Relaxed surfaces of LiHf2N3 (Immm)

Miller indices refer to the conventional cell with roughly a = 3.2 Å, b = 4.3 Å, c = 9.8 Å. A slab's termination, or an adsorbate's site, needn't be the most stable one. Unless it was free, the lattice is the bulk crystal's, which may come from another functional.

A (010) slab (10 Hf, 5 Li and 15 N atoms), relaxed in r2SCAN:
30
Lattice="3.2059 0 0 0 9.7765 0 0 0 23.6629" pbc="T T F"
Li 0 0 7.467
N 1.603 4.888 7.463
N 1.603 1.903 7.559
Hf 0 3.284 7.609
Hf 0 6.492 7.609
N 1.603 7.873 7.559
Hf 1.603 1.557 9.643
Hf 1.603 8.219 9.643
N 0 0 9.675
N 0 3.08 9.658
Li 1.603 4.888 9.675
N 0 6.697 9.658
Li 0 0 11.831
N 1.603 1.865 11.831
Hf 0 3.313 11.831
N 1.603 4.888 11.831
Hf 0 6.464 11.831
N 1.603 7.911 11.831
N 0 0 13.988
Hf 1.603 1.557 14.02
N 0 3.08 14.005
Li 1.603 4.888 13.988
N 0 6.697 14.005
Hf 1.603 8.219 14.02
N 1.603 1.903 16.104
Hf 0 3.284 16.054
Hf 0 6.492 16.054
N 1.603 7.873 16.104
Li 0 0 16.196
N 1.603 4.888 16.2

A (103) slab (10 Hf, 5 Li and 15 N atoms), relaxed in r2SCAN:
30
Lattice="4.3315 0 0 -2.1657 6.8571 0 0 0 24.4465" pbc="T T F"
N 0 6.738 7.437
Hf 0 0.163 7.733
Li 2.166 2.261 7.716
Hf 0 4.611 7.68
N 0 2.308 7.788
N 2.166 4.778 7.8
N 0 4.574 9.746
N 0 0.114 9.878
Li 2.166 0.079 9.895
Hf 0 2.352 9.891
Hf 2.166 4.72 9.96
N 2.166 2.58 10.124
N 0 2.281 12.097
Hf 0 0.111 12.19
Li 0 4.721 12.223
N 2.166 4.721 12.223
N 2.166 0.304 12.35
Hf 2.166 2.474 12.257
N 0 0.006 14.322
Hf 2.166 4.723 14.487
Hf 2.166 0.233 14.556
Li 0 2.506 14.551
N 2.166 2.471 14.569
N 0 4.868 14.701
N 2.166 4.665 16.646
Li 0 0.324 16.73
N 2.166 0.278 16.659
Hf 2.166 2.423 16.713
Hf 0 4.832 16.767
N 0 2.704 17.01

A (105) slab (28 Hf, 14 Li and 42 N atoms), relaxed in r2SCAN:
84
Lattice="4.3315 0 0 0 18.7756 0 0 0 26.6852" pbc="T T F"
Li 2.166 4.215 7.536
N 0 4.146 7.62
N 0 15.824 8.02
Hf 2.166 15.863 8.001
Hf 0 6.137 8.116
N 2.166 6.296 8.275
N 0 8.344 8.387
N 2.166 17.738 8.594
Hf 2.166 8.414 8.724
Hf 0 17.922 8.866
Li 0 10.34 9.157
N 2.166 10.506 9.296
N 0 1.131 9.358
Li 2.166 1.116 9.386
Hf 0 3.306 9.425
Hf 2.166 12.536 9.694
N 2.166 14.843 9.747
N 2.166 3.495 9.903
N 0 12.847 9.85
N 0 5.562 10.123
Hf 0 14.943 10.148
Hf 2.166 5.621 10.308
Li 0 7.777 10.805
N 2.166 7.857 10.803
N 0 17.209 10.804
Li 2.166 17.392 10.946
Hf 2.166 9.974 11.387
Hf 0 0.763 11.472
N 0 10.179 11.634
N 2.166 0.812 11.662
N 2.166 12.193 11.681
N 0 2.809 11.898
Hf 2.166 2.948 11.963
Hf 0 12.309 11.996
Li 0 5.011 12.324
N 0 14.487 12.352
N 2.166 5.086 12.514
Li 2.166 14.463 12.588
Hf 0 16.649 12.93
Hf 2.166 7.263 13.014
N 0 7.432 13.224
N 2.166 16.823 13.169
N 0 0.009 13.516
N 2.166 9.4 13.461
Hf 0 9.569 13.671
Hf 2.166 0.183 13.755
Li 0 2.369 14.097
N 0 11.746 14.172
N 2.166 2.345 14.334
Li 2.166 11.822 14.361
Hf 2.166 4.523 14.689
Hf 0 13.884 14.722
N 2.166 14.023 14.787
N 0 4.639 15.004
N 0 16.021 15.023
N 2.166 6.653 15.051
Hf 2.166 16.069 15.213
Hf 0 6.858 15.298
Li 0 18.216 15.739
N 0 8.975 15.882
Li 2.166 9.055 15.88
N 2.166 18.398 15.881
Hf 0 11.211 16.378
Hf 2.166 1.889 16.537
N 2.166 11.27 16.562
N 2.166 3.985 16.835
N 0 13.337 16.782
N 0 1.989 16.939
Hf 0 4.296 16.991
Hf 2.166 13.526 17.261
Li 0 15.717 17.299
N 2.166 15.702 17.327
N 0 6.326 17.389
Li 2.166 6.492 17.528
Hf 2.166 17.686 17.819
Hf 0 8.418 17.962
N 0 17.869 18.091
N 2.166 8.488 18.299
N 0 10.536 18.41
Hf 2.166 10.695 18.569
Hf 0 0.969 18.685
N 2.166 1.008 18.665
Li 0 12.617 19.149
N 2.166 12.686 19.065
